Relaxed surfaces of Mo2NbO8 (P21/m)

Miller indices refer to the conventional cell with roughly a = 4.0 Å, b = 16.6 Å, c = 8.7 Å, beta = 89.7°. A slab's termination, or an adsorbate's site, needn't be the most stable one. Unless it was free, the lattice is the bulk crystal's, which may come from another functional.

A (100) slab (24 Mo, 12 Nb and 96 O atoms), relaxed in RPBE with the first 56 atoms held:
132
Lattice="8.7963 0 0 0 16.7571 0 0 0 27.7455" pbc="T T F"
O 2.714 1.008 11.627
O 2.714 7.371 11.627
O 7.191 12.568 11.609
O 7.823 2.266 11.669
O 4.828 4.189 11.713
O 7.823 6.112 11.669
O 3.947 12.568 11.71
O 1.585 4.189 11.814
O 6.062 9.386 11.796
O 0.953 10.645 11.754
O 0.953 14.491 11.754
O 6.062 15.749 11.796
Mo 4.78 4.189 13.405
Mo 1.59 4.189 13.518
Nb 6.057 9.317 13.548
Mo 0.99 10.635 13.453
Mo 0.99 14.5 13.453
Nb 6.057 15.819 13.548
O 3.218 2.978 13.835
O 3.218 5.401 13.835
O 2.679 11.252 13.84
O 0.333 12.568 13.846
O 2.679 13.884 13.84
O 4.378 0 13.873
O 7.342 0.465 13.864
O 0.957 2.272 13.868
O 6.076 2.873 13.905
O 8.422 4.189 13.9
O 6.076 5.505 13.905
O 0.957 6.106 13.868
O 7.342 7.914 13.864
O 4.378 8.379 13.873
O 1.413 8.843 13.881
O 7.798 10.651 13.877
O 5.537 11.357 13.911
O 5.537 13.779 13.911
O 7.798 14.485 13.877
O 1.413 16.292 13.881
Nb 2.698 0.939 14.198
Nb 2.698 7.44 14.198
Mo 7.166 12.568 14.227
Mo 7.765 2.257 14.292
Mo 7.765 6.122 14.292
Mo 3.975 12.568 14.341
O 2.694 1.008 15.95
O 2.694 7.371 15.95
O 7.17 12.568 15.931
O 7.802 2.266 15.991
O 4.808 4.189 16.035
O 7.802 6.112 15.991
O 3.927 12.568 16.033
O 1.564 4.189 16.137
O 6.041 9.386 16.118
O 0.933 10.645 16.077
O 0.933 14.491 16.077
O 6.041 15.749 16.118
O 5.003 4.189 7.211
O 1.519 4.189 7.343
O 0.969 10.628 7.311
O 0.969 14.508 7.311
O 6.076 9.391 7.471
O 6.076 15.744 7.471
Mo 4.846 4.189 8.877
Mo 1.613 4.189 9.017
Mo 1.042 10.649 8.985
Mo 1.042 14.487 8.985
Nb 6.094 9.295 9.175
Nb 6.094 15.841 9.175
O 3.247 2.957 9.284
O 3.247 5.422 9.284
O 7.407 0.521 9.432
O 0.968 2.261 9.425
O 0.968 6.117 9.425
O 7.407 7.857 9.432
O 1.518 8.838 9.426
O 2.754 11.28 9.359
O 0.363 12.568 9.408
O 2.754 13.855 9.359
O 1.518 16.297 9.426
O 4.389 0.09 9.463
O 6.133 2.881 9.475
O 8.445 4.189 9.463
O 6.133 5.498 9.475
O 4.389 8.289 9.463
O 7.832 10.668 9.484
O 5.567 11.378 9.527
O 5.567 13.757 9.527
O 7.832 14.468 9.484
Nb 2.722 0.961 9.886
Nb 2.722 7.418 9.886
Mo 7.206 12.568 9.904
Mo 7.797 2.276 9.968
Mo 7.797 6.102 9.968
Mo 4.01 12.568 10.015
Mo 4.746 4.189 17.731
Mo 1.549 4.189 17.841
Mo 0.958 10.655 17.777
Mo 0.958 14.481 17.777
Nb 6.033 9.339 17.86
Nb 6.033 15.796 17.86
O 3.188 3 18.219
O 3.188 5.379 18.219
O 7.238 0.46 18.32
O 0.924 2.289 18.262
O 8.393 4.189 18.337
O 0.924 6.089 18.262
O 7.238 7.919 18.32
O 4.366 8.469 18.282
O 1.349 8.9 18.313
O 7.787 10.64 18.32
O 2.622 11.26 18.27
O 0.31 12.568 18.283
O 2.622 13.876 18.27
O 7.787 14.496 18.32
O 1.349 16.236 18.313
O 4.366 16.667 18.282
O 6.001 2.902 18.387
O 6.001 5.477 18.387
O 5.508 11.335 18.461
O 5.508 13.801 18.461
Nb 2.661 0.916 18.57
Nb 2.661 7.462 18.57
Mo 7.143 12.568 18.728
Mo 7.714 2.27 18.761
Mo 7.714 6.109 18.761
Mo 3.909 12.568 18.869
O 2.679 1.013 20.274
O 2.679 7.366 20.274
O 7.786 2.249 20.434
O 7.786 6.129 20.434
O 7.236 12.568 20.402
O 3.752 12.568 20.535

A (100) slab with H added as an adsorbate (1 H, 24 Mo, 12 Nb and 96 O atoms, net moment 0.9 μB), relaxed in RPBE with the first 76 atoms held:
133
Lattice="8.7963 0 0 0 16.7571 0 0 0 27.7455" pbc="T T F"
O 5.003 4.189 5.961
O 1.519 4.189 6.093
O 0.969 10.628 6.061
O 0.969 14.508 6.061
O 6.076 9.391 6.221
O 6.076 15.744 6.221
Mo 4.846 4.189 7.627
Mo 1.042 10.649 7.735
Mo 1.042 14.487 7.735
Mo 1.613 4.189 7.767
Nb 6.094 9.295 7.925
Nb 6.094 15.841 7.925
O 3.247 2.957 8.034
O 3.247 5.422 8.034
O 2.754 11.28 8.109
O 2.754 13.855 8.109
O 4.389 0.09 8.213
O 7.407 0.521 8.182
O 0.968 2.261 8.175
O 6.133 2.881 8.225
O 8.445 4.189 8.213
O 6.133 5.498 8.225
O 0.968 6.117 8.175
O 7.407 7.857 8.182
O 4.389 8.289 8.213
O 1.518 8.838 8.176
O 7.832 10.668 8.234
O 0.363 12.568 8.158
O 7.832 14.468 8.234
O 1.518 16.297 8.176
O 5.567 11.378 8.277
O 5.567 13.757 8.277
Nb 2.722 0.961 8.636
Nb 2.722 7.418 8.636
Mo 7.797 2.276 8.718
Mo 7.797 6.102 8.718
Mo 7.206 12.568 8.654
Mo 4.01 12.568 8.765
O 2.714 1.008 10.377
O 7.823 2.266 10.419
O 7.823 6.112 10.419
O 2.714 7.371 10.377
O 7.191 12.568 10.359
O 4.828 4.189 10.463
O 6.062 9.386 10.546
O 0.953 10.645 10.504
O 3.947 12.568 10.46
O 0.953 14.491 10.504
O 6.062 15.749 10.546
O 1.585 4.189 10.564
Mo 4.78 4.189 12.155
Mo 0.99 10.635 12.203
Mo 0.99 14.5 12.203
Mo 1.59 4.189 12.268
Nb 6.057 9.317 12.298
Nb 6.057 15.819 12.298
O 4.378 0 12.623
O 7.342 0.465 12.614
O 0.957 2.272 12.618
O 3.218 2.978 12.585
O 8.422 4.189 12.65
O 3.218 5.401 12.585
O 0.957 6.106 12.618
O 7.342 7.914 12.614
O 4.378 8.379 12.623
O 1.413 8.843 12.631
O 7.798 10.651 12.627
O 2.679 11.252 12.59
O 0.333 12.568 12.596
O 2.679 13.884 12.59
O 7.798 14.485 12.627
O 1.413 16.292 12.631
O 6.076 2.873 12.655
O 6.076 5.505 12.655
O 5.537 11.357 12.661
O 5.537 13.779 12.661
Nb 2.687 0.93 12.945
Nb 2.698 7.443 12.958
Mo 7.162 12.566 12.978
Mo 7.759 2.26 13.056
Mo 7.762 6.123 13.053
Mo 3.971 12.571 13.099
O 7.783 6.105 14.749
O 2.698 7.378 14.708
O 7.161 12.567 14.68
O 6.104 15.697 14.748
O 2.693 1.009 14.753
O 7.772 2.275 14.753
O 6.065 9.403 14.796
O 0.946 10.65 14.844
O 3.909 12.578 14.789
O 0.959 14.395 14.8
O 1.523 4.223 14.885
O 4.965 4.208 14.861
Mo 4.811 4.192 16.547
Nb 6.045 9.332 16.547
Mo 0.941 10.643 16.544
Mo 0.915 14.404 16.493
Nb 6.075 15.764 16.495
Mo 1.569 4.199 16.587
O 4.325 16.658 16.82
O 0.942 2.257 16.894
O 3.21 2.991 16.897
O 1.42 16.253 16.942
O 7.183 0.451 16.982
Nb 2.662 0.864 16.967
O 3.214 5.365 16.985
O 0.947 6.105 16.996
O 7.226 7.908 17.023
O 4.374 8.471 16.98
O 0.271 12.553 17.039
O 7.751 14.491 17.032
O 1.367 8.9 17.077
O 7.761 10.626 17.065
O 2.615 11.247 17.068
O 2.593 13.873 17.118
O 6.015 2.89 17.229
O 8.448 4.181 17.21
O 6.026 5.487 17.24
O 5.476 11.329 17.182
O 5.47 13.802 17.182
Nb 2.683 7.465 17.316
Mo 7.77 2.243 17.512
Mo 7.092 12.55 17.462
Mo 7.764 6.131 17.558
Mo 3.883 12.575 17.64
O 2.758 1.029 18.858
O 2.733 7.37 19.022
O 7.193 12.569 19.139
O 7.897 2.089 19.177
O 7.867 6.242 19.226
O 3.778 12.555 19.313
H 3.339 1.525 19.453

A (100) slab with H added as an adsorbate (1 H, 24 Mo, 12 Nb and 96 O atoms, net moment 1 μB), relaxed in RPBE with the first 76 atoms held:
133
Lattice="8.7963 0 0 0 16.7571 0 0 0 27.7455" pbc="T T F"
O 5.003 4.189 5.961
O 1.519 4.189 6.093
O 0.969 10.628 6.061
O 0.969 14.508 6.061
O 6.076 9.391 6.221
O 6.076 15.744 6.221
Mo 4.846 4.189 7.627
Mo 1.042 10.649 7.735
Mo 1.042 14.487 7.735
Mo 1.613 4.189 7.767
Nb 6.094 9.295 7.925
Nb 6.094 15.841 7.925
O 3.247 2.957 8.034
O 3.247 5.422 8.034
O 2.754 11.28 8.109
O 2.754 13.855 8.109
O 4.389 0.09 8.213
O 7.407 0.521 8.182
O 0.968 2.261 8.175
O 6.133 2.881 8.225
O 8.445 4.189 8.213
O 6.133 5.498 8.225
O 0.968 6.117 8.175
O 7.407 7.857 8.182
O 4.389 8.289 8.213
O 1.518 8.838 8.176
O 7.832 10.668 8.234
O 0.363 12.568 8.158
O 7.832 14.468 8.234
O 1.518 16.297 8.176
O 5.567 11.378 8.277
O 5.567 13.757 8.277
Nb 2.722 0.961 8.636
Nb 2.722 7.418 8.636
Mo 7.797 2.276 8.718
Mo 7.797 6.102 8.718
Mo 7.206 12.568 8.654
Mo 4.01 12.568 8.765
O 2.714 1.008 10.377
O 7.823 2.266 10.419
O 7.823 6.112 10.419
O 2.714 7.371 10.377
O 7.191 12.568 10.359
O 4.828 4.189 10.463
O 6.062 9.386 10.546
O 0.953 10.645 10.504
O 3.947 12.568 10.46
O 0.953 14.491 10.504
O 6.062 15.749 10.546
O 1.585 4.189 10.564
Mo 4.78 4.189 12.155
Mo 0.99 10.635 12.203
Mo 0.99 14.5 12.203
Mo 1.59 4.189 12.268
Nb 6.057 9.317 12.298
Nb 6.057 15.819 12.298
O 4.378 0 12.623
O 7.342 0.465 12.614
O 0.957 2.272 12.618
O 3.218 2.978 12.585
O 8.422 4.189 12.65
O 3.218 5.401 12.585
O 0.957 6.106 12.618
O 7.342 7.914 12.614
O 4.378 8.379 12.623
O 1.413 8.843 12.631
O 7.798 10.651 12.627
O 2.679 11.252 12.59
O 0.333 12.568 12.596
O 2.679 13.884 12.59
O 7.798 14.485 12.627
O 1.413 16.292 12.631
O 6.076 2.873 12.655
O 6.076 5.505 12.655
O 5.537 11.357 12.661
O 5.537 13.779 12.661
Nb 2.697 0.932 12.971
Nb 2.696 7.442 12.961
Mo 7.163 12.565 12.98
Mo 7.761 2.262 13.06
Mo 7.761 6.123 13.057
Mo 3.972 12.569 13.102
O 2.735 0.98 14.744
O 2.686 7.388 14.71
O 7.164 12.57 14.684
O 7.769 2.275 14.754
O 7.777 6.109 14.75
O 6.058 9.403 14.788
O 3.925 12.574 14.793
O 0.98 14.356 14.797
O 6.049 15.763 14.827
O 4.935 4.225 14.924
O 0.955 10.66 14.85
O 1.444 4.244 14.961
Nb 6.034 9.336 16.54
Mo 0.971 14.411 16.492
Mo 4.763 4.222 16.609
Mo 0.961 10.649 16.55
Nb 6.195 15.731 16.563
Mo 1.513 4.282 16.663
O 1.351 16.203 16.932
O 0.848 2.283 16.993
O 3.126 3.069 16.991
O 3.172 5.442 17.011
O 7.168 7.92 17.039
O 4.332 8.511 16.98
O 7.769 10.631 17.04
O 7.789 14.48 17.028
O 7.185 0.48 17.064
O 0.899 6.157 17.067
O 1.312 8.913 17.094
O 2.632 11.245 17.053
O 0.305 12.546 17.083
O 2.636 13.862 17.086
Nb 2.42 1.019 17.203
O 5.497 11.319 17.213
O 5.515 13.779 17.225
O 4.394 16.566 17.243
O 5.936 2.904 17.268
O 8.402 4.225 17.322
O 5.961 5.518 17.297
Nb 2.684 7.497 17.349
Mo 7.124 12.528 17.486
Mo 7.694 2.289 17.635
Mo 7.719 6.155 17.65
Mo 3.916 12.564 17.648
H 4.395 16.563 18.221
O 2.616 0.966 18.909
O 2.736 7.441 19.055
O 7.23 12.546 19.162
O 7.778 2.14 19.3
O 7.801 6.319 19.313
O 3.784 12.552 19.318

A (100) slab (24 Mo, 12 Nb and 96 O atoms), relaxed in RPBE with the first 76 atoms held:
132
Lattice="8.7963 0 0 0 16.7571 0 0 0 27.7455" pbc="T T F"
O 5.003 4.189 5.961
O 1.519 4.189 6.093
O 0.969 10.628 6.061
O 0.969 14.508 6.061
O 6.076 9.391 6.221
O 6.076 15.744 6.221
Mo 4.846 4.189 7.627
Mo 1.042 10.649 7.735
Mo 1.042 14.487 7.735
Mo 1.613 4.189 7.767
Nb 6.094 9.295 7.925
Nb 6.094 15.841 7.925
O 3.247 2.957 8.034
O 3.247 5.422 8.034
O 2.754 11.28 8.109
O 2.754 13.855 8.109
O 4.389 0.09 8.213
O 7.407 0.521 8.182
O 0.968 2.261 8.175
O 6.133 2.881 8.225
O 8.445 4.189 8.213
O 6.133 5.498 8.225
O 0.968 6.117 8.175
O 7.407 7.857 8.182
O 4.389 8.289 8.213
O 1.518 8.838 8.176
O 7.832 10.668 8.234
O 0.363 12.568 8.158
O 7.832 14.468 8.234
O 1.518 16.297 8.176
O 5.567 11.378 8.277
O 5.567 13.757 8.277
Nb 2.722 0.961 8.636
Nb 2.722 7.418 8.636
Mo 7.797 2.276 8.718
Mo 7.797 6.102 8.718
Mo 7.206 12.568 8.654
Mo 4.01 12.568 8.765
O 2.714 1.008 10.377
O 7.823 2.266 10.419
O 7.823 6.112 10.419
O 2.714 7.371 10.377
O 7.191 12.568 10.359
O 4.828 4.189 10.463
O 6.062 9.386 10.546
O 0.953 10.645 10.504
O 3.947 12.568 10.46
O 0.953 14.491 10.504
O 6.062 15.749 10.546
O 1.585 4.189 10.564
Mo 4.78 4.189 12.155
Mo 0.99 10.635 12.203
Mo 0.99 14.5 12.203
Mo 1.59 4.189 12.268
Nb 6.057 9.317 12.298
Nb 6.057 15.819 12.298
O 4.378 0 12.623
O 7.342 0.465 12.614
O 0.957 2.272 12.618
O 3.218 2.978 12.585
O 8.422 4.189 12.65
O 3.218 5.401 12.585
O 0.957 6.106 12.618
O 7.342 7.914 12.614
O 4.378 8.379 12.623
O 1.413 8.843 12.631
O 7.798 10.651 12.627
O 2.679 11.252 12.59
O 0.333 12.568 12.596
O 2.679 13.884 12.59
O 7.798 14.485 12.627
O 1.413 16.292 12.631
O 6.076 2.873 12.655
O 6.076 5.505 12.655
O 5.537 11.357 12.661
O 5.537 13.779 12.661
Nb 2.695 0.936 12.963
Nb 2.695 7.444 12.962
Mo 7.163 12.568 12.984
Mo 7.762 2.258 13.061
Mo 7.762 6.121 13.061
Mo 3.972 12.568 13.105
O 2.694 1.002 14.715
O 2.694 7.377 14.714
O 7.169 12.568 14.685
O 7.779 2.275 14.756
O 7.78 6.104 14.756
O 6.078 9.406 14.819
O 3.919 12.568 14.795
O 6.078 15.729 14.827
O 4.936 4.19 14.94
O 0.963 10.683 14.864
O 0.963 14.457 14.87
O 1.497 4.19 15.003
Mo 4.78 4.191 16.623
Nb 6.053 9.342 16.567
Mo 0.968 10.666 16.561
Mo 0.97 14.475 16.567
Nb 6.053 15.794 16.574
Mo 1.544 4.191 16.698
O 3.189 3.001 17.036
O 3.188 5.379 17.035
O 4.38 8.482 16.988
O 4.378 16.658 16.995
O 7.237 0.467 17.057
O 0.922 2.276 17.08
O 0.923 6.106 17.077
O 7.237 7.914 17.053
O 1.357 8.904 17.079
O 7.787 10.64 17.068
O 2.631 11.263 17.073
O 0.313 12.568 17.087
O 2.631 13.875 17.079
O 7.787 14.498 17.073
O 1.356 16.235 17.084
O 5.511 11.334 17.194
O 5.511 13.803 17.198
Nb 2.682 0.905 17.337
O 6.015 2.898 17.308
O 8.413 4.191 17.292
O 6.014 5.484 17.307
Nb 2.681 7.479 17.332
Mo 7.135 12.568 17.481
Mo 7.731 2.242 17.622
Mo 7.732 6.14 17.62
Mo 3.926 12.567 17.647
O 2.737 0.966 19.042
O 2.737 7.419 19.037
O 7.205 12.566 19.156
O 7.824 2.112 19.29
O 7.824 6.271 19.287
O 3.808 12.563 19.317
